Relaxed structures: Imma NiFe2O4(100) [spinel (110)] on Pm-3m BaSnO3(110)

1 cell of NiFe2O4(100) on 2 of BaSnO3(110), with [010] along [1-10]; the film is strained by +0.1% and −0.6% in the plane and +0.6% along its normal. The learned potential PET-MAD placed the film on the substrate, for up to three pairs of terminations. DFT then relaxed up to 6 Å on each side of the interface, with the rest of the substrate held and the rest of the film rigid, and the same atoms of each slab alone.

The interface (14 Ba, 32 Fe, 16 Ni, 106 O and 14 Sn atoms), relaxed in r2SCAN+rVV10:
182
Lattice="0 5.8312 0 -8.2465 0 0 0 0 57.6" pbc="T T F"
O -6.184 4.471 6.87
O -2.061 4.471 6.87
Ba -8.245 5.684 7.879
Ba -4.122 5.684 7.879
O -8.245 2.621 8.022
O -4.122 2.621 8.022
Sn -6.183 2.974 8.12
Sn -2.06 2.974 8.12
O -6.185 1.304 9.318
O -2.061 1.304 9.318
O -6.188 4.23 9.691
O -2.065 4.23 9.691
O -4.124 0.017 10.95
O -0.001 0.017 10.95
Ba -4.126 2.889 11
Ba -0.003 2.889 11
Sn -6.185 5.826 10.954
Sn -2.062 5.826 10.954
O -6.185 1.458 12.422
O -2.062 1.458 12.422
O -6.185 4.373 12.422
O -2.062 4.373 12.422
Ba -4.123 0 13.88
Ba 0 0 13.88
Sn -6.185 2.916 13.88
O -4.123 2.916 13.88
Sn -2.062 2.916 13.88
O 0 2.916 13.88
O -6.185 1.458 15.338
O -2.062 1.458 15.338
O -6.185 4.373 15.338
O -2.062 4.373 15.338
Sn -6.185 0 16.796
O -4.123 0 16.796
Sn -2.062 0 16.796
O 0 0 16.796
Ba -4.123 2.916 16.796
Ba 0 2.916 16.796
O -6.185 1.458 18.254
O -2.062 1.458 18.254
O -6.185 4.373 18.254
O -2.062 4.373 18.254
Ba -4.123 0 19.712
Ba 0 0 19.712
Sn -6.185 2.916 19.712
O -4.123 2.916 19.712
Sn -2.062 2.916 19.712
O 0 2.916 19.712
O -6.185 1.458 21.169
O -2.062 1.458 21.169
O -6.185 4.373 21.169
O -2.062 4.373 21.169
O -8.239 0.016 22.605
Sn -6.162 0.002 22.632
Sn -2.072 0.002 22.631
Ba -8.242 2.884 22.595
Ba -4.124 2.905 22.614
O -4.119 5.801 22.623
O -6.263 4.32 24.027
O -1.977 4.325 24.016
O -6.171 1.413 24.14
O -2.051 1.408 24.132
O -4.112 2.93 25.408
Ba -8.192 5.661 25.39
Sn -6.116 2.953 25.538
Sn -2.118 2.952 25.505
O -0.009 2.749 25.593
Ba -4.093 5.797 25.853
O -6.217 4.448 26.947
O -1.893 4.491 26.851
O -6.37 1.64 27.1
O -1.99 1.627 27.078
Fe -0.092 1.957 27.427
Ni -6.17 0.194 28.528
O -8.236 0.357 28.52
O -4.163 0.217 28.565
Ni -6.133 3.178 28.572
Fe -1.139 4.684 28.554
Fe -3.102 1.72 28.679
O -4.152 3.184 28.674
O -8.216 3.227 28.752
Fe -4.114 4.633 29.909
O -6.247 1.684 29.98
O -6.106 4.634 29.967
O -1.929 1.709 30.132
O -2.135 4.651 30.103
Fe -8.191 1.688 30.175
O -4.082 0.176 31.519
O -8.243 0.294 31.535
Ni -2.057 0.251 31.538
Fe -5.153 1.708 31.526
O -4.093 3.25 31.534
Ni -2.053 3.179 31.514
Fe -7.122 4.62 31.532
O -8.227 3.105 31.55
O -1.936 1.733 32.932
O -2.137 4.606 32.933
Fe -8.221 1.711 32.999
Fe -4.097 4.627 32.999
O -6.26 1.69 33.064
O -6.058 4.648 33.064
O -4.111 0.2 34.473
O -8.208 0.306 34.473
Ni -6.16 0.253 34.473
Fe -2.982 1.761 34.473
O -8.245 3.054 34.473
Ni -6.159 3.168 34.473
O -4.074 3.283 34.473
Fe -1.09 4.576 34.474
Fe -8.22 1.711 35.948
O -6.26 1.69 35.883
O -6.059 4.648 35.882
Fe -4.098 4.627 35.949
O -1.935 1.732 36.014
O -2.137 4.605 36.014
O -4.122 0.139 37.422
Ni -2.036 0.252 37.423
O -8.197 0.368 37.423
Fe -5.214 1.66 37.423
O -8.235 3.116 37.423
O -4.085 3.221 37.423
Ni -2.037 3.168 37.423
Fe -7.106 4.677 37.422
O -1.936 1.733 38.831
O -2.137 4.606 38.832
Fe -8.221 1.711 38.898
Fe -4.097 4.627 38.898
O -6.26 1.69 38.963
O -6.058 4.648 38.963
O -4.111 0.2 40.372
O -8.208 0.306 40.372
Ni -6.16 0.253 40.372
Fe -2.982 1.761 40.372
O -8.245 3.054 40.372
Ni -6.159 3.168 40.372
O -4.074 3.283 40.372
Fe -1.09 4.576 40.373
Fe -8.22 1.711 41.847
O -6.26 1.69 41.782
O -6.059 4.648 41.781
Fe -4.098 4.627 41.848
O -1.935 1.732 41.912
O -2.137 4.605 41.913
O -4.122 0.139 43.322
Ni -2.036 0.252 43.322
O -8.197 0.368 43.322
Fe -5.214 1.66 43.322
O -8.235 3.116 43.322
O -4.085 3.221 43.322
Ni -2.037 3.168 43.322
Fe -7.106 4.677 43.321
O -1.936 1.733 44.73
O -2.137 4.606 44.731
Fe -8.221 1.711 44.797
Fe -4.097 4.627 44.797
O -6.26 1.69 44.862
O -6.058 4.648 44.862
Ni -6.2 3.187 46.24
Ni -6.206 0.235 46.263
O -4.088 0.206 46.253
O -0.002 0.352 46.258
Fe -2.917 1.717 46.288
O -8.238 3.066 46.266
O -4.097 3.221 46.258
Fe -1.048 4.622 46.253
O -6.288 1.716 47.629
Fe -4.067 4.63 47.647
O -5.988 4.626 47.688
O -2.16 4.627 47.751
Fe -8.222 1.72 47.917
O -1.971 1.716 47.917
Fe -4.981 1.716 48.805
O -4.046 0.237 49.147
Ni -1.934 0.135 49.232
O -8.228 0.271 49.153
O -8.229 3.162 49.161
O -4.046 3.192 49.157
Ni -1.935 3.296 49.237
Fe -7.113 4.632 49.261
Fe -4.266 4.633 50.505
O -6.008 4.641 50.747
O -2.48 4.634 50.651

The strained slab of Imma NiFe2O4(100) [spinel (110)] alone (32 Fe, 16 Ni and 64 O atoms), relaxed in r2SCAN+rVV10:
112
Lattice="0 5.8312 0 -8.2465 0 0 0 0 38.4" pbc="T T F"
O -1.794 1.718 7.417
O -6.437 1.719 7.509
Fe -0.029 1.719 7.573
Fe -3.029 1.716 8.782
O -4.126 0.244 8.93
O -8.146 0.295 8.905
Ni -6.082 0.352 8.927
O -8.147 3.14 8.909
Ni -6.082 3.081 8.931
O -4.126 3.187 8.934
Fe -0.903 4.634 9.154
O -6.091 4.633 10.228
Fe -4.105 4.633 10.168
O -6.255 1.714 10.367
O -1.946 1.713 10.391
Fe 0.001 1.717 10.441
O -2.142 4.632 10.451
O -4.076 0.168 11.84
O -8.241 0.305 11.827
Ni -2.061 0.265 11.842
O -8.23 3.127 11.83
Ni -2.062 3.164 11.826
O -4.087 3.257 11.844
Fe -7.098 4.635 11.827
Fe -5.116 1.71 11.863
O -1.93 1.735 13.236
O -2.131 4.608 13.236
Fe -8.215 1.714 13.303
Fe -4.091 4.629 13.302
O -6.254 1.692 13.368
O -6.052 4.651 13.367
O -4.106 0.203 14.776
O -8.202 0.308 14.776
Ni -6.155 0.255 14.777
Fe -2.977 1.764 14.776
O -8.239 3.057 14.776
Ni -6.153 3.171 14.776
O -4.068 3.286 14.776
Fe -1.084 4.579 14.777
O -6.254 1.693 16.186
O -6.053 4.651 16.185
Fe -8.214 1.714 16.252
O -1.929 1.735 16.317
Fe -4.092 4.629 16.252
O -2.131 4.608 16.317
O -4.116 0.141 17.726
Ni -2.03 0.255 17.726
O -8.191 0.37 17.726
Fe -5.208 1.663 17.727
O -8.229 3.118 17.726
O -4.079 3.224 17.726
Ni -2.031 3.171 17.726
Fe -7.1 4.679 17.726
O -1.93 1.735 19.134
O -2.131 4.608 19.135
Fe -8.215 1.714 19.202
Fe -4.091 4.629 19.201
O -6.254 1.692 19.266
O -6.052 4.651 19.266
O -4.106 0.203 20.675
O -8.202 0.308 20.675
Ni -6.155 0.255 20.676
Fe -2.977 1.764 20.675
O -8.239 3.057 20.675
Ni -6.153 3.171 20.675
O -4.068 3.286 20.675
Fe -1.084 4.579 20.676
O -6.254 1.693 22.085
O -6.053 4.651 22.084
Fe -8.214 1.714 22.151
O -1.929 1.735 22.216
Fe -4.092 4.629 22.151
O -2.131 4.608 22.216
O -4.116 0.141 23.625
Ni -2.03 0.255 23.625
O -8.191 0.37 23.625
Fe -5.208 1.663 23.625
O -8.229 3.118 23.625
O -4.079 3.224 23.625
Ni -2.031 3.171 23.625
Fe -7.1 4.679 23.625
O -1.93 1.735 25.034
O -2.131 4.608 25.034
Fe -8.215 1.714 25.101
Fe -4.091 4.629 25.1
O -6.254 1.692 25.165
O -6.052 4.651 25.165
Ni -6.194 3.189 26.543
Ni -6.2 0.238 26.566
O -4.082 0.209 26.556
O -8.243 0.355 26.561
Fe -2.911 1.72 26.591
O -8.232 3.068 26.569
O -4.091 3.223 26.561
Fe -1.042 4.625 26.557
O -6.283 1.718 27.932
O -5.982 4.628 27.991
Fe -4.062 4.633 27.95
O -2.154 4.63 28.054
Fe -8.216 1.722 28.22
O -1.965 1.718 28.221
Fe -4.975 1.719 29.108
Ni -1.928 0.137 29.535
O -4.04 0.24 29.45
O -8.222 0.274 29.457
O -8.223 3.165 29.464
O -4.04 3.195 29.46
Ni -1.929 3.298 29.54
Fe -7.107 4.634 29.564
Fe -4.261 4.636 30.808
O -2.474 4.637 30.954
O -6.002 4.644 31.05
